Relaxed point defects in NiSi64 (R-3m)

Each is one defect in a periodic cell, named by the atoms that it adds and removes. Nearby atoms may have rearranged, and its site needn't be the most stable one. Unless it was free, the lattice is the bulk crystal's, which may come from another functional.

In in place of one Ni atom (InSi64, charge +1), relaxed in r2SCAN:
65
Lattice="-7.7048 4.4484 6.3027 -7.7048 -4.4484 -6.3027 0 -8.8968 6.3027" pbc="T T T"
Si -7.704 -6.687 -3.512
Si -9.64 -3.341 -3.505
Si -5.769 -3.341 -3.504
Si -7.705 -4.453 -2.745
Si -9.653 -7.763 -0.399
Si -5.756 -7.763 -0.399
Si -11.55 -4.466 -0.392
Si -7.704 -4.455 -0.388
Si -3.859 -4.466 -0.392
Si -9.595 -1.109 -0.39
Si -5.813 -1.11 -0.39
Si -7.705 -10.94 -0.325
Si -13.33 -1.205 -0.328
Si -2.079 -1.205 -0.328
Si -9.633 -5.555 0.404
Si -5.776 -5.555 0.404
Si -7.704 -2.228 0.398
Si -7.705 -8.755 0.453
Si -11.426 -2.274 0.464
Si -3.983 -2.274 0.464
Si -11.528 -8.898 2.746
Si -3.881 -8.898 2.746
Si -13.456 -5.544 2.744
Si -1.953 -5.544 2.744
Si -7.705 -8.889 2.796
Si -9.629 -5.567 2.763
Si -5.78 -5.566 2.763
Si -11.537 -2.232 2.793
Si -7.705 -2.238 2.757
Si -3.872 -2.232 2.793
Si -9.63 1.078 2.751
Si -5.779 1.078 2.751
Si -11.552 -6.677 3.549
Si -3.857 -6.677 3.549
Si -7.704 -0.012 3.549
Si -9.623 -10.008 3.558
Si -5.786 -10.008 3.558
Si -7.704 -6.669 3.561
Si -13.474 -3.331 3.553
Si -9.629 -3.342 3.552
Si -5.78 -3.341 3.553
Si -1.934 -3.331 3.553
Si -11.554 -0.003 3.562
Si -3.855 -0.003 3.561
Si -11.522 -6.661 5.908
Si -7.704 -6.689 5.905
Si -3.887 -6.66 5.908
Si -9.651 -3.322 5.887
Si -5.759 -3.323 5.888
Si -7.704 -0.034 5.903
Si -7.705 -4.422 6.549
Si -9.621 -7.784 6.701
Si -5.787 -7.784 6.701
Si -11.558 -4.44 6.698
Si -3.851 -4.44 6.698
Si -9.64 -1.108 6.699
Si -5.769 -1.108 6.698
Si -7.704 2.157 6.747
Si -13.41 -7.751 6.759
Si -1.999 -7.751 6.759
Si -7.704 -4.454 8.873
Si -9.687 -5.597 9.807
Si -5.722 -5.597 9.807
Si -7.705 -2.147 9.792
In -7.704 -4.448 11.422

In in place of one Ni atom (InSi64, charge -1), loosely relaxed in r2SCAN:
65
Lattice="-7.7048 4.4484 6.3027 -7.7048 -4.4484 -6.3027 0 -8.8968 6.3027" pbc="T T T"
In -7.719 -4.44 -6.207
Si -9.678 -3.324 -3.553
Si -5.734 -3.326 -3.557
Si -7.705 -6.738 -3.515
Si -7.706 -4.448 -2.893
Si -7.694 -10.911 -0.457
Si -7.704 -4.474 -0.491
Si -9.655 -7.779 -0.394
Si -5.755 -7.78 -0.395
Si -11.545 -4.468 -0.396
Si -3.866 -4.468 -0.396
Si -13.267 -1.225 -0.431
Si -2.145 -1.245 -0.435
Si -9.59 -1.116 -0.392
Si -5.819 -1.115 -0.393
Si -9.614 -5.553 0.366
Si -5.795 -5.554 0.365
Si -7.704 -2.254 0.361
Si -7.705 -8.78 0.458
Si -11.42 -2.269 0.461
Si -3.993 -2.272 0.464
Si -11.542 -8.913 2.739
Si -3.867 -8.915 2.739
Si -5.797 -5.55 2.718
Si -13.471 -5.549 2.729
Si -9.612 -5.55 2.719
Si -1.939 -5.549 2.731
Si -7.705 -2.253 2.723
Si -9.632 1.11 2.734
Si -5.778 1.11 2.735
Si -7.705 -8.886 2.807
Si -11.532 -2.23 2.809
Si -3.879 -2.23 2.811
Si -11.528 -6.662 3.484
Si -3.882 -6.663 3.483
Si -7.705 -0.011 3.487
Si -9.632 -10.004 3.562
Si -5.778 -10.006 3.56
Si -7.705 -6.644 3.572
Si -13.47 -3.347 3.569
Si -9.615 -3.344 3.577
Si -5.795 -3.344 3.577
Si -1.94 -3.346 3.57
Si -11.542 0.02 3.557
Si -3.869 0.019 3.559
Si -11.401 -6.617 5.829
Si -4.013 -6.614 5.826
Si -7.705 -0.13 5.834
Si -7.705 -6.643 5.934
Si -9.615 -3.342 5.932
Si -5.796 -3.342 5.932
Si -9.588 -7.782 6.688
Si -5.822 -7.781 6.689
Si -13.244 -7.652 6.721
Si -2.174 -7.642 6.728
Si -11.544 -4.426 6.693
Si -3.866 -4.424 6.693
Si -9.656 -1.118 6.694
Si -5.754 -1.118 6.693
Si -7.703 1.998 6.748
Si -7.705 -4.424 6.791
Si -7.704 -4.445 9.191
Si -9.671 -5.569 9.849
Si -5.737 -5.568 9.849
Si -7.704 -2.159 9.811
